Crystal record: Ti5Ru6As (Immm)

The starting structure is a guess, made by putting other elements into another crystal's structure, and relaxing or resizing it with learned potentials.

r2SCAN: meta-GGA DFT (our DFT code), gave the structure
HSE06: hybrid DFT (our DFT code), at the r2SCAN geometry
PBEsol: plane-wave DFT (our DFT code), relaxed for itself
MACE-MPA-0: machine-learned potential, relaxed for itself

Computing times, on virtual CPUs of a shared AMD EPYC server
Method | k-points | One run
r2SCAN (our DFT code) | 8×8×8 | 2.1 min on 2 CPUs
r2SCAN (VASP) | 8×8×8 | not given
PBEsol (our DFT code) | 8×8×8 | 90 s on 1 CPU
r2SCAN+D3(BJ) (our DFT code) | 8×8×8 | 91 s on 1 CPU
HSE06 (our DFT code) | 8×8×8 | 2.6 min on 16 CPUs
MACE-MPA-0 | n/a | under 1 s on 1 CPU
One run is the wall time to compute the 12-atom cell from scratch, at fixed geometry with those k-points, plus any analysis of its bands, orbitals and charges, which differs between methods.

HSE06 tends to make a metal's bands too wide and its moments too large, so a GGA is often nearer to measurement. The density of states is a broadened average over interpolated bands, and can be 20% or more from the value at the Fermi level itself.

{"space_group": "Immm (No. 71)", "abc_angstrom": [4.311, 6.098, 12.968], "angles": [90, 90, 90], "sites": [["Ti", "2a", 0, 0, 0], ["Ti", "4i", 0, 0, 0.3341], ["Ti", "4j", 0.5, 0, 0.1677], ["As", "2d", 0, 0.5, 0], ["Ru", "4h", 0, 0.249, 0.5], ["Ru", "8l", 0, 0.2509, 0.1658]]}

Property | Method and value
Formation energy (eV/atom) | r2SCAN gives −0.759, PBEsol gives −0.687, MACE-MPA-0 gives −0.696
Volume per atom (Å³) | r2SCAN gives 14.20, PBEsol gives 13.95, MACE-MPA-0 gives 14.31
Bulk modulus (GPa) | PBEsol gives 239, MACE-MPA-0 gives 241
Density of states within 0.4 eV of E_F (states/eV per atom) | r2SCAN gives 0.53, HSE06 gives 0.38, PBEsol gives 0.51
Shear modulus (GPa) | PBEsol gives 119, MACE-MPA-0 gives 101
Debye temperature from elasticity (K) | PBEsol gives 497, MACE-MPA-0 gives 461

It has no band gap in r2SCAN, and the states at the Fermi level are mainly Ti d and Ru d. It has none in HSE06 either.

At 0 K, PBEsol finds no imaginary vibration at the zone centre.